Relaxed surfaces of Fe3B4 (Immm)

Miller indices refer to the conventional cell with roughly a = 2.9 Å, b = 3.0 Å, c = 12.7 Å. A slab's termination, or an adsorbate's site, needn't be the most stable one. Unless it was free, the lattice is the bulk crystal's, which may come from another functional.

A (112) slab with CO2H added as an adsorbate (B80CFe60HO2, net moment 1 μB), relaxed in RPBE with the first 72 atoms held:
144
Lattice="8.3318 0 0 -0.1051 13.4229 0 0 0 22.8745" pbc="T T F"
B 1.114 2.224 5.866
B 5.28 2.224 5.866
B 1.061 8.935 5.866
B 5.227 8.935 5.866
Fe 3.223 2.554 6.048
Fe 7.389 2.554 6.048
B 2.068 5.87 6.03
B 6.234 5.87 6.03
Fe 3.17 9.265 6.048
Fe 7.336 9.265 6.048
B 2.015 12.581 6.03
B 6.181 12.581 6.03
B 2.105 0.822 6.251
B 6.271 0.822 6.251
B 2.052 7.534 6.251
B 6.218 7.534 6.251
B 3.216 4.645 6.44
B 7.382 4.645 6.44
Fe 4.107 6.659 6.446
Fe 8.273 6.659 6.446
B 3.164 11.357 6.44
B 7.33 11.357 6.44
Fe 4.055 13.371 6.446
Fe 8.221 13.371 6.446
Fe 1.125 4.163 6.552
Fe 5.291 4.163 6.552
Fe 1.072 10.875 6.552
Fe 5.238 10.875 6.552
B 3.154 1.408 7.759
B 7.32 1.408 7.759
B 3.101 8.119 7.759
B 7.267 8.119 7.759
Fe 1.102 1.887 7.948
Fe 5.268 1.887 7.948
B 0.005 5.217 7.928
B 4.171 5.217 7.928
Fe 1.049 8.599 7.948
Fe 5.215 8.599 7.948
B -0.047 11.929 7.928
B 4.119 11.929 7.928
Fe 2.072 6.059 8.307
Fe 6.238 6.059 8.307
Fe 2.02 12.77 8.307
Fe 6.186 12.77 8.307
B 0.06 0.173 8.488
B 4.226 0.173 8.488
Fe 3.161 3.514 8.472
Fe 7.327 3.514 8.472
B 0.007 6.884 8.488
B 4.173 6.884 8.488
Fe 3.109 10.225 8.472
Fe 7.275 10.225 8.472
B 1.09 3.961 8.593
B 5.256 3.961 8.593
B 1.038 10.672 8.593
B 5.203 10.672 8.593
B 1.119 0.793 9.788
B 5.285 0.793 9.788
B 1.067 7.505 9.788
B 5.233 7.505 9.788
Fe 3.207 1.261 9.925
Fe 7.373 1.261 9.925
B 2.138 4.594 9.905
B 6.303 4.594 9.905
Fe 3.155 7.972 9.925
Fe 7.321 7.972 9.925
B 2.085 11.306 9.905
B 6.251 11.306 9.905
Fe 0.053 5.419 10.187
Fe 4.218 5.419 10.187
Fe 0 12.131 10.187
Fe 4.166 12.131 10.187
Fe 1.114 2.863 10.447
Fe 5.283 2.87 10.446
Fe 5.225 9.575 10.441
B 2.136 6.247 10.469
B 6.301 6.245 10.472
Fe 1.061 9.58 10.456
B 2.077 12.955 10.467
B 6.253 12.961 10.468
B 3.2 3.334 10.591
B 7.369 3.335 10.587
B 3.151 10.042 10.581
B 7.314 10.048 10.609
B 3.236 0.171 11.765
B 7.403 0.159 11.794
B 3.182 6.877 11.787
B 7.351 6.877 11.779
Fe 1.167 0.608 11.912
Fe 5.327 0.62 11.899
B 0.095 3.953 11.888
B 4.254 3.956 11.887
Fe 1.11 7.32 11.92
Fe 5.28 7.319 11.904
B 0.039 10.673 11.918
B 4.221 10.669 11.874
Fe 2.18 4.783 12.048
Fe 6.288 11.492 12.045
Fe 6.355 4.772 12.069
Fe 2.158 11.484 12.064
Fe 3.218 2.246 12.428
Fe 7.384 2.236 12.424
B 0.104 5.615 12.45
Fe 3.194 8.945 12.41
B 4.223 12.337 12.431
B 4.249 5.619 12.463
Fe 7.357 8.948 12.457
B 0.039 12.318 12.483
B 1.166 2.713 12.613
B 5.332 2.724 12.621
B 1.122 9.426 12.617
B 5.298 9.428 12.601
Fe 3.095 6.676 13.83
Fe 7.304 6.665 13.819
Fe 3.115 13.402 13.799
Fe 7.253 13.388 13.838
B 5.213 6.193 13.937
Fe 4.25 10.905 13.915
B 1.031 12.926 13.93
B 5.178 12.912 13.938
Fe 0.143 4.165 13.95
Fe 4.319 4.168 13.961
B 1.028 6.243 13.962
B 2.211 10.023 14.009
Fe 0.227 10.931 14.035
B 2.209 3.31 14.114
B 6.382 3.302 14.127
B 6.308 10.002 14.075
Fe 1.121 1.575 14.342
Fe 5.267 1.579 14.322
B 2.152 4.978 14.336
Fe 5.178 8.276 14.342
B 2.219 11.698 14.302
B 6.304 11.665 14.321
B 6.355 4.964 14.356
Fe 0.991 8.374 14.36
B 3.218 1.917 14.507
B 7.393 1.918 14.508
B 3.12 8.604 14.509
B 7.267 8.56 14.514
C 0.537 9.215 16.039
O 0.275 10.445 16.101
H 0.798 7.626 17.033
O 0.585 8.558 17.224

A (112) slab with CO2H added as an adsorbate (B80CFe60HO2, net moment 2.3 μB), relaxed in RPBE with the first 72 atoms held:
144
Lattice="8.3318 0 0 -0.1051 13.4229 0 0 0 22.8745" pbc="T T F"
B 1.114 2.224 5.866
B 5.28 2.224 5.866
B 1.061 8.935 5.866
B 5.227 8.935 5.866
Fe 3.223 2.554 6.048
Fe 7.389 2.554 6.048
B 2.068 5.87 6.03
B 6.234 5.87 6.03
Fe 3.17 9.265 6.048
Fe 7.336 9.265 6.048
B 2.015 12.581 6.03
B 6.181 12.581 6.03
B 2.105 0.822 6.251
B 6.271 0.822 6.251
B 2.052 7.534 6.251
B 6.218 7.534 6.251
B 3.216 4.645 6.44
B 7.382 4.645 6.44
Fe 4.107 6.659 6.446
Fe 8.273 6.659 6.446
B 3.164 11.357 6.44
B 7.33 11.357 6.44
Fe 4.055 13.371 6.446
Fe 8.221 13.371 6.446
Fe 1.125 4.163 6.552
Fe 5.291 4.163 6.552
Fe 1.072 10.875 6.552
Fe 5.238 10.875 6.552
B 3.154 1.408 7.759
B 7.32 1.408 7.759
B 3.101 8.119 7.759
B 7.267 8.119 7.759
Fe 1.102 1.887 7.948
Fe 5.268 1.887 7.948
B 0.005 5.217 7.928
B 4.171 5.217 7.928
Fe 1.049 8.599 7.948
Fe 5.215 8.599 7.948
B -0.047 11.929 7.928
B 4.119 11.929 7.928
Fe 2.072 6.059 8.307
Fe 6.238 6.059 8.307
Fe 2.02 12.77 8.307
Fe 6.186 12.77 8.307
B 0.06 0.173 8.488
B 4.226 0.173 8.488
Fe 3.161 3.514 8.472
Fe 7.327 3.514 8.472
B 0.007 6.884 8.488
B 4.173 6.884 8.488
Fe 3.109 10.225 8.472
Fe 7.275 10.225 8.472
B 1.09 3.961 8.593
B 5.256 3.961 8.593
B 1.038 10.672 8.593
B 5.203 10.672 8.593
B 1.119 0.793 9.788
B 5.285 0.793 9.788
B 1.067 7.505 9.788
B 5.233 7.505 9.788
Fe 3.207 1.261 9.925
Fe 7.373 1.261 9.925
B 2.138 4.594 9.905
B 6.303 4.594 9.905
Fe 3.155 7.972 9.925
Fe 7.321 7.972 9.925
B 2.085 11.306 9.905
B 6.251 11.306 9.905
Fe 0.053 5.419 10.187
Fe 4.218 5.419 10.187
Fe 0 12.131 10.187
Fe 4.166 12.131 10.187
Fe 5.278 2.869 10.448
Fe 5.23 9.575 10.442
Fe 1.12 2.861 10.456
B 2.13 6.246 10.48
B 6.301 6.245 10.475
Fe 1.068 9.575 10.452
B 2.076 12.96 10.463
B 6.25 12.954 10.467
B 3.203 3.332 10.592
B 7.375 3.336 10.585
B 3.151 10.041 10.586
B 7.317 10.036 10.58
B 3.254 0.153 11.747
B 7.403 0.186 11.768
B 3.175 6.888 11.797
B 7.349 6.872 11.793
Fe 1.176 0.629 11.932
Fe 5.337 0.61 11.895
B 0.099 3.945 11.898
B 4.262 3.965 11.893
Fe 1.11 7.325 11.921
Fe 5.265 7.327 11.905
B 0.042 10.66 11.874
B 4.204 10.651 11.888
Fe 2.132 11.494 12.036
Fe 2.192 4.775 12.074
Fe 6.36 4.779 12.074
Fe 6.31 11.478 12.069
Fe 3.228 2.236 12.426
Fe 7.373 2.235 12.409
Fe 7.338 8.948 12.422
Fe 3.145 8.973 12.449
B 0.03 12.328 12.405
B 4.221 12.305 12.432
B 0.097 5.605 12.47
B 4.254 5.625 12.469
B 1.17 2.703 12.638
B 5.344 2.729 12.61
B 5.283 9.424 12.617
B 1.128 9.482 12.651
B 1.045 12.898 13.727
Fe 3.156 13.39 13.744
Fe 3.139 6.702 13.847
Fe 7.321 6.695 13.839
Fe 7.265 13.415 13.826
Fe 4.319 4.143 13.942
B 1.063 6.189 13.942
B 5.225 6.194 13.942
Fe 0.067 10.901 13.922
Fe 4.309 10.865 13.947
B 5.18 12.893 13.944
Fe 0.165 4.095 13.964
B 2.205 3.27 14.136
B 6.399 3.307 14.135
B 6.337 10.022 14.121
B 2.155 10.138 14.23
Fe 5.287 1.583 14.302
Fe 5.225 8.292 14.337
B 2.197 4.947 14.351
B 6.36 4.967 14.351
Fe 1.074 8.323 14.355
B 6.336 11.69 14.355
Fe 1.215 1.426 14.497
B 3.286 1.942 14.511
B 7.47 1.96 14.491
B 7.342 8.648 14.508
B 3.171 8.705 14.518
B 1.967 11.82 14.757
C 1.53 0.293 16.083
O 1.853 12.463 16.126
O 1.364 0.747 17.331
H 1.037 1.664 17.265

A (112) slab with CO2H added as an adsorbate (B80CFe60HO2, net moment 2.3 μB), relaxed in RPBE with the first 72 atoms held:
144
Lattice="8.3318 0 0 -0.1051 13.4229 0 0 0 22.8745" pbc="T T F"
B 1.114 2.224 5.866
B 5.28 2.224 5.866
B 1.061 8.935 5.866
B 5.227 8.935 5.866
Fe 3.223 2.554 6.048
Fe 7.389 2.554 6.048
B 2.068 5.87 6.03
B 6.234 5.87 6.03
Fe 3.17 9.265 6.048
Fe 7.336 9.265 6.048
B 2.015 12.581 6.03
B 6.181 12.581 6.03
B 2.105 0.822 6.251
B 6.271 0.822 6.251
B 2.052 7.534 6.251
B 6.218 7.534 6.251
B 3.216 4.645 6.44
B 7.382 4.645 6.44
Fe 4.107 6.659 6.446
Fe 8.273 6.659 6.446
B 3.164 11.357 6.44
B 7.33 11.357 6.44
Fe 4.055 13.371 6.446
Fe 8.221 13.371 6.446
Fe 1.125 4.163 6.552
Fe 5.291 4.163 6.552
Fe 1.072 10.875 6.552
Fe 5.238 10.875 6.552
B 3.154 1.408 7.759
B 7.32 1.408 7.759
B 3.101 8.119 7.759
B 7.267 8.119 7.759
Fe 1.102 1.887 7.948
Fe 5.268 1.887 7.948
B 0.005 5.217 7.928
B 4.171 5.217 7.928
Fe 1.049 8.599 7.948
Fe 5.215 8.599 7.948
B -0.047 11.929 7.928
B 4.119 11.929 7.928
Fe 2.072 6.059 8.307
Fe 6.238 6.059 8.307
Fe 2.02 12.77 8.307
Fe 6.186 12.77 8.307
B 0.06 0.173 8.488
B 4.226 0.173 8.488
Fe 3.161 3.514 8.472
Fe 7.327 3.514 8.472
B 0.007 6.884 8.488
B 4.173 6.884 8.488
Fe 3.109 10.225 8.472
Fe 7.275 10.225 8.472
B 1.09 3.961 8.593
B 5.256 3.961 8.593
B 1.038 10.672 8.593
B 5.203 10.672 8.593
B 1.119 0.793 9.788
B 5.285 0.793 9.788
B 1.067 7.505 9.788
B 5.233 7.505 9.788
Fe 3.207 1.261 9.925
Fe 7.373 1.261 9.925
B 2.138 4.594 9.905
B 6.303 4.594 9.905
Fe 3.155 7.972 9.925
Fe 7.321 7.972 9.925
B 2.085 11.306 9.905
B 6.251 11.306 9.905
Fe 0.053 5.419 10.187
Fe 4.218 5.419 10.187
Fe 0 12.131 10.187
Fe 4.166 12.131 10.187
Fe 5.282 2.87 10.447
Fe 1.069 9.576 10.448
Fe 5.227 9.575 10.444
Fe 1.12 2.858 10.459
B 2.133 6.247 10.473
B 6.3 6.245 10.474
B 2.076 12.959 10.471
B 6.246 12.954 10.463
B 3.201 3.338 10.59
B 7.376 3.335 10.585
B 3.152 10.043 10.584
B 7.314 10.037 10.584
B 3.243 0.164 11.766
B 7.41 0.165 11.759
B 3.176 6.884 11.794
B 7.346 6.875 11.786
Fe 5.327 0.608 11.892
B 0.105 3.948 11.893
B 4.256 3.964 11.884
Fe 1.105 7.326 11.91
Fe 5.272 7.325 11.902
B 0.039 10.663 11.872
B 4.21 10.66 11.885
Fe 1.178 0.62 11.952
Fe 2.144 11.49 12.049
Fe 2.179 4.786 12.063
Fe 6.361 4.773 12.076
Fe 6.305 11.486 12.059
Fe 3.224 2.243 12.42
Fe 7.383 2.231 12.42
Fe 7.34 8.95 12.43
Fe 3.155 8.965 12.43
B 0.042 12.322 12.422
B 4.219 12.321 12.445
B 0.101 5.612 12.459
B 4.254 5.623 12.463
B 1.17 2.702 12.647
B 5.333 2.729 12.613
B 5.284 9.423 12.608
B 1.125 9.477 12.639
Fe 3.133 6.68 13.836
Fe 7.326 6.689 13.828
B 1.035 12.866 13.818
Fe 3.124 13.383 13.767
Fe 7.225 13.402 13.807
B 5.228 6.2 13.94
Fe 0.088 10.899 13.93
Fe 4.28 10.869 13.94
Fe 0.155 4.141 13.961
Fe 4.331 4.168 13.952
B 1.052 6.207 13.954
B 5.147 12.904 13.973
B 2.216 3.28 14.11
B 6.382 3.31 14.13
B 6.33 10.01 14.106
B 2.158 10.106 14.127
Fe 5.278 1.574 14.301
B 2.182 4.958 14.341
Fe 1.061 8.316 14.325
Fe 5.216 8.284 14.345
B 6.29 11.674 14.331
B 6.373 4.975 14.352
Fe 1.118 1.491 14.502
B 3.252 1.903 14.477
B 7.383 1.927 14.491
B 7.332 8.626 14.513
B 3.169 8.691 14.503
B 2.022 11.77 14.794
O 2.006 11.943 16.273
O 1.286 0.674 16.469
C 1.595 13.015 16.92
H 1.649 12.876 18.013

A (112) slab with C added as an adsorbate (B80CFe60, net moment 1 μB), relaxed in RPBE with the first 72 atoms held:
141
Lattice="8.3318 0 0 -0.1051 13.4229 0 0 0 22.8745" pbc="T T F"
B 1.114 2.224 5.866
B 5.28 2.224 5.866
B 1.061 8.935 5.866
B 5.227 8.935 5.866
Fe 3.223 2.554 6.048
Fe 7.389 2.554 6.048
B 2.068 5.87 6.03
B 6.234 5.87 6.03
Fe 3.17 9.265 6.048
Fe 7.336 9.265 6.048
B 2.015 12.581 6.03
B 6.181 12.581 6.03
B 2.105 0.822 6.251
B 6.271 0.822 6.251
B 2.052 7.534 6.251
B 6.218 7.534 6.251
B 3.216 4.645 6.44
B 7.382 4.645 6.44
Fe 4.107 6.659 6.446
Fe 8.273 6.659 6.446
B 3.164 11.357 6.44
B 7.33 11.357 6.44
Fe 4.055 13.371 6.446
Fe 8.221 13.371 6.446
Fe 1.125 4.163 6.552
Fe 5.291 4.163 6.552
Fe 1.072 10.875 6.552
Fe 5.238 10.875 6.552
B 3.154 1.408 7.759
B 7.32 1.408 7.759
B 3.101 8.119 7.759
B 7.267 8.119 7.759
Fe 1.102 1.887 7.948
Fe 5.268 1.887 7.948
B 0.005 5.217 7.928
B 4.171 5.217 7.928
Fe 1.049 8.599 7.948
Fe 5.215 8.599 7.948
B -0.047 11.929 7.928
B 4.119 11.929 7.928
Fe 2.072 6.059 8.307
Fe 6.238 6.059 8.307
Fe 2.02 12.77 8.307
Fe 6.186 12.77 8.307
B 0.06 0.173 8.488
B 4.226 0.173 8.488
Fe 3.161 3.514 8.472
Fe 7.327 3.514 8.472
B 0.007 6.884 8.488
B 4.173 6.884 8.488
Fe 3.109 10.225 8.472
Fe 7.275 10.225 8.472
B 1.09 3.961 8.593
B 5.256 3.961 8.593
B 1.038 10.672 8.593
B 5.203 10.672 8.593
B 1.119 0.793 9.788
B 5.285 0.793 9.788
B 1.067 7.505 9.788
B 5.233 7.505 9.788
Fe 3.207 1.261 9.925
Fe 7.373 1.261 9.925
B 2.138 4.594 9.905
B 6.303 4.594 9.905
Fe 3.155 7.972 9.925
Fe 7.321 7.972 9.925
B 2.085 11.306 9.905
B 6.251 11.306 9.905
Fe 0.053 5.419 10.187
Fe 4.218 5.419 10.187
Fe 0 12.131 10.187
Fe 4.166 12.131 10.187
Fe 1.119 2.863 10.445
Fe 5.288 2.864 10.442
B 2.132 6.248 10.48
B 6.301 6.248 10.473
Fe 1.058 9.575 10.451
Fe 5.234 9.574 10.453
B 2.081 12.956 10.466
B 6.245 12.953 10.466
B 3.203 3.329 10.579
B 7.373 3.329 10.581
B 3.145 10.027 10.611
B 7.318 10.045 10.583
B 3.234 0.169 11.772
B 7.395 0.171 11.771
B 3.185 6.863 11.798
B 7.356 6.892 11.783
Fe 1.161 0.616 11.897
Fe 5.324 0.616 11.899
B 4.26 3.937 11.872
B 0.098 3.95 11.883
Fe 1.117 7.337 11.939
Fe 5.276 7.324 11.924
B 0.04 10.662 11.888
B 4.219 10.663 11.895
Fe 2.196 4.785 12.06
Fe 6.359 4.778 12.066
Fe 2.145 11.493 12.07
Fe 6.312 11.485 12.07
Fe 3.216 2.239 12.416
Fe 7.382 2.236 12.418
B 0.087 5.612 12.434
B 4.279 5.593 12.431
Fe 7.327 8.958 12.418
B 0.039 12.341 12.43
B 4.21 12.334 12.435
Fe 3.187 8.95 12.464
B 1.167 2.703 12.607
B 5.334 2.707 12.615
B 1.118 9.408 12.633
B 5.287 9.418 12.632
B 5.301 6.124 13.841
Fe 7.352 6.731 13.846
Fe 3.084 13.417 13.805
Fe 7.245 13.389 13.81
Fe 4.337 4.115 13.935
B 1.071 6.141 13.856
Fe 3.167 6.505 13.921
Fe 0.053 10.926 13.919
B 5.162 12.917 13.925
B 0.957 12.97 13.922
Fe 0.157 4.154 13.951
B 2.09 10.158 13.996
Fe 4.304 10.905 13.961
B 2.221 3.258 14.107
B 6.392 3.293 14.138
B 6.357 10.001 14.151
Fe 1.087 1.579 14.348
Fe 5.278 1.571 14.318
B 6.308 11.683 14.344
B 2.088 11.776 14.33
B 2.165 4.898 14.359
B 6.425 4.953 14.353
Fe 1.247 8.266 14.424
Fe 5.16 8.271 14.383
B 3.23 1.894 14.509
B 7.38 1.897 14.509
B 7.402 8.664 14.516
B 3.288 9.27 14.78
C 3.301 7.826 15.096

A (112) slab with C added as an adsorbate (B80CFe60, net moment 3.5 μB), relaxed in RPBE with the first 72 atoms held:
141
Lattice="8.3318 0 0 -0.1051 13.4229 0 0 0 22.8745" pbc="T T F"
B 1.114 2.224 5.866
B 5.28 2.224 5.866
B 1.061 8.935 5.866
B 5.227 8.935 5.866
Fe 3.223 2.554 6.048
Fe 7.389 2.554 6.048
B 2.068 5.87 6.03
B 6.234 5.87 6.03
Fe 3.17 9.265 6.048
Fe 7.336 9.265 6.048
B 2.015 12.581 6.03
B 6.181 12.581 6.03
B 2.105 0.822 6.251
B 6.271 0.822 6.251
B 2.052 7.534 6.251
B 6.218 7.534 6.251
B 3.216 4.645 6.44
B 7.382 4.645 6.44
Fe 4.107 6.659 6.446
Fe 8.273 6.659 6.446
B 3.164 11.357 6.44
B 7.33 11.357 6.44
Fe 4.055 13.371 6.446
Fe 8.221 13.371 6.446
Fe 1.125 4.163 6.552
Fe 5.291 4.163 6.552
Fe 1.072 10.875 6.552
Fe 5.238 10.875 6.552
B 3.154 1.408 7.759
B 7.32 1.408 7.759
B 3.101 8.119 7.759
B 7.267 8.119 7.759
Fe 1.102 1.887 7.948
Fe 5.268 1.887 7.948
B 0.005 5.217 7.928
B 4.171 5.217 7.928
Fe 1.049 8.599 7.948
Fe 5.215 8.599 7.948
B -0.047 11.929 7.928
B 4.119 11.929 7.928
Fe 2.072 6.059 8.307
Fe 6.238 6.059 8.307
Fe 2.02 12.77 8.307
Fe 6.186 12.77 8.307
B 0.06 0.173 8.488
B 4.226 0.173 8.488
Fe 3.161 3.514 8.472
Fe 7.327 3.514 8.472
B 0.007 6.884 8.488
B 4.173 6.884 8.488
Fe 3.109 10.225 8.472
Fe 7.275 10.225 8.472
B 1.09 3.961 8.593
B 5.256 3.961 8.593
B 1.038 10.672 8.593
B 5.203 10.672 8.593
B 1.119 0.793 9.788
B 5.285 0.793 9.788
B 1.067 7.505 9.788
B 5.233 7.505 9.788
Fe 3.207 1.261 9.925
Fe 7.373 1.261 9.925
B 2.138 4.594 9.905
B 6.303 4.594 9.905
Fe 3.155 7.972 9.925
Fe 7.321 7.972 9.925
B 2.085 11.306 9.905
B 6.251 11.306 9.905
Fe 0.053 5.419 10.187
Fe 4.218 5.419 10.187
Fe 0 12.131 10.187
Fe 4.166 12.131 10.187
Fe 1.115 2.866 10.447
Fe 1.065 9.576 10.448
Fe 5.235 9.578 10.449
Fe 5.284 2.867 10.451
B 2.128 6.243 10.465
B 6.302 6.244 10.471
B 2.08 12.954 10.471
B 6.246 12.959 10.476
B 3.201 3.329 10.588
B 7.368 3.325 10.595
B 3.155 10.043 10.583
B 7.32 10.043 10.581
B 3.239 0.168 11.775
B 7.404 0.172 11.788
B 3.185 6.874 11.762
B 7.354 6.885 11.777
Fe 1.156 0.614 11.92
Fe 5.332 0.619 11.916
B 0.097 3.954 11.89
B 4.257 3.952 11.883
Fe 1.115 7.326 11.906
Fe 5.276 7.323 11.905
B 0.042 10.661 11.884
B 4.217 10.666 11.882
Fe 2.182 4.783 12.067
Fe 6.359 4.767 12.08
Fe 2.155 11.488 12.062
Fe 6.318 11.496 12.069
Fe 3.224 2.246 12.432
Fe 7.394 2.233 12.439
B 0.099 5.625 12.444
B 4.258 5.618 12.435
Fe 3.175 8.946 12.424
Fe 7.33 8.948 12.413
B 4.221 12.329 12.438
B 0.028 12.327 12.451
B 1.17 2.727 12.62
B 5.336 2.72 12.624
B 1.118 9.422 12.609
B 5.289 9.43 12.613
Fe 3.13 6.687 13.816
Fe 7.315 6.706 13.823
B 1.08 12.846 13.815
Fe 3.126 13.39 13.821
Fe 4.307 4.204 13.939
B 1.054 6.207 13.943
B 5.208 6.22 13.931
Fe 0.136 10.848 13.917
Fe 4.264 10.873 13.929
B 5.178 12.89 13.914
Fe 0.136 4.205 13.96
Fe 7.281 13.356 13.962
B 2.224 3.29 14.127
B 6.331 3.368 14.09
B 2.17 10.009 14.139
B 6.341 10.014 14.131
Fe 1.18 1.518 14.324
Fe 5.239 1.588 14.34
B 2.18 4.956 14.339
B 6.358 5.022 14.347
Fe 1.071 8.285 14.327
Fe 5.206 8.295 14.32
B 2.189 11.663 14.343
B 6.295 11.657 14.368
B 3.219 1.889 14.539
B 3.173 8.628 14.513
B 7.348 8.639 14.499
B 7.381 2.201 14.657
C 8.05 1.02 15.296

A (112) slab with C added as an adsorbate (B80CFe60, net moment 2 μB), relaxed in RPBE with the first 72 atoms held:
141
Lattice="8.3318 0 0 -0.1051 13.4229 0 0 0 22.8745" pbc="T T F"
B 1.114 2.224 5.866
B 5.28 2.224 5.866
B 1.061 8.935 5.866
B 5.227 8.935 5.866
Fe 3.223 2.554 6.048
Fe 7.389 2.554 6.048
B 2.068 5.87 6.03
B 6.234 5.87 6.03
Fe 3.17 9.265 6.048
Fe 7.336 9.265 6.048
B 2.015 12.581 6.03
B 6.181 12.581 6.03
B 2.105 0.822 6.251
B 6.271 0.822 6.251
B 2.052 7.534 6.251
B 6.218 7.534 6.251
B 3.216 4.645 6.44
B 7.382 4.645 6.44
Fe 4.107 6.659 6.446
Fe 8.273 6.659 6.446
B 3.164 11.357 6.44
B 7.33 11.357 6.44
Fe 4.055 13.371 6.446
Fe 8.221 13.371 6.446
Fe 1.125 4.163 6.552
Fe 5.291 4.163 6.552
Fe 1.072 10.875 6.552
Fe 5.238 10.875 6.552
B 3.154 1.408 7.759
B 7.32 1.408 7.759
B 3.101 8.119 7.759
B 7.267 8.119 7.759
Fe 1.102 1.887 7.948
Fe 5.268 1.887 7.948
B 0.005 5.217 7.928
B 4.171 5.217 7.928
Fe 1.049 8.599 7.948
Fe 5.215 8.599 7.948
B -0.047 11.929 7.928
B 4.119 11.929 7.928
Fe 2.072 6.059 8.307
Fe 6.238 6.059 8.307
Fe 2.02 12.77 8.307
Fe 6.186 12.77 8.307
B 0.06 0.173 8.488
B 4.226 0.173 8.488
Fe 3.161 3.514 8.472
Fe 7.327 3.514 8.472
B 0.007 6.884 8.488
B 4.173 6.884 8.488
Fe 3.109 10.225 8.472
Fe 7.275 10.225 8.472
B 1.09 3.961 8.593
B 5.256 3.961 8.593
B 1.038 10.672 8.593
B 5.203 10.672 8.593
B 1.119 0.793 9.788
B 5.285 0.793 9.788
B 1.067 7.505 9.788
B 5.233 7.505 9.788
Fe 3.207 1.261 9.925
Fe 7.373 1.261 9.925
B 2.138 4.594 9.905
B 6.303 4.594 9.905
Fe 3.155 7.972 9.925
Fe 7.321 7.972 9.925
B 2.085 11.306 9.905
B 6.251 11.306 9.905
Fe 0.053 5.419 10.187
Fe 4.218 5.419 10.187
Fe 0 12.131 10.187
Fe 4.166 12.131 10.187
Fe 5.283 2.868 10.444
Fe 5.227 9.577 10.446
Fe 1.123 2.866 10.452
B 2.133 6.244 10.477
B 6.294 6.244 10.467
Fe 1.071 9.578 10.451
B 2.079 12.956 10.478
B 6.247 12.954 10.468
B 3.208 3.335 10.587
B 7.374 3.336 10.587
B 3.151 10.044 10.588
B 7.319 10.037 10.575
B 3.238 0.173 11.783
B 7.398 0.18 11.768
B 3.178 6.883 11.792
B 7.351 6.86 11.767
Fe 1.159 0.634 11.9
Fe 5.338 0.611 11.9
B 0.099 3.941 11.893
B 4.265 3.963 11.886
Fe 1.108 7.322 11.919
Fe 5.263 7.326 11.899
B 0.043 10.658 11.874
B 4.197 10.665 11.89
Fe 2.189 4.772 12.089
Fe 6.351 4.79 12.076
Fe 2.135 11.503 12.099
Fe 6.301 11.479 12.07
Fe 3.221 2.237 12.408
Fe 7.38 2.246 12.415
Fe 7.32 8.936 12.408
Fe 3.151 8.966 12.433
B 0.018 12.314 12.423
B 0.094 5.601 12.459
B 4.264 5.62 12.465
B 4.218 12.324 12.456
B 1.174 2.69 12.641
B 5.349 2.732 12.603
B 5.27 9.422 12.611
B 1.123 9.454 12.632
Fe 3.366 0.066 13.819
Fe 3.149 6.698 13.837
Fe 7.313 6.71 13.823
B 0.936 12.876 13.77
Fe 7.242 13.419 13.816
B 1.065 6.191 13.941
Fe -0.016 10.808 13.946
Fe 4.326 10.852 13.939
Fe 0.196 4.115 13.956
Fe 4.303 4.138 13.977
B 5.225 6.209 13.955
B 5.195 12.903 13.951
B 2.211 3.287 14.122
B 6.43 3.325 14.118
B 6.305 10.018 14.151
B 2.178 10.085 14.187
Fe 5.358 1.613 14.33
B 6.357 4.976 14.341
Fe 1.064 8.309 14.329
Fe 5.231 8.289 14.319
Fe 1.205 1.443 14.441
B 2.204 4.969 14.358
B 6.324 11.687 14.364
B 7.479 1.957 14.487
B 3.379 2.072 14.484
B 3.174 8.664 14.506
B 7.361 8.681 14.503
B 2.078 11.715 14.656
C 1.816 13.137 15.067
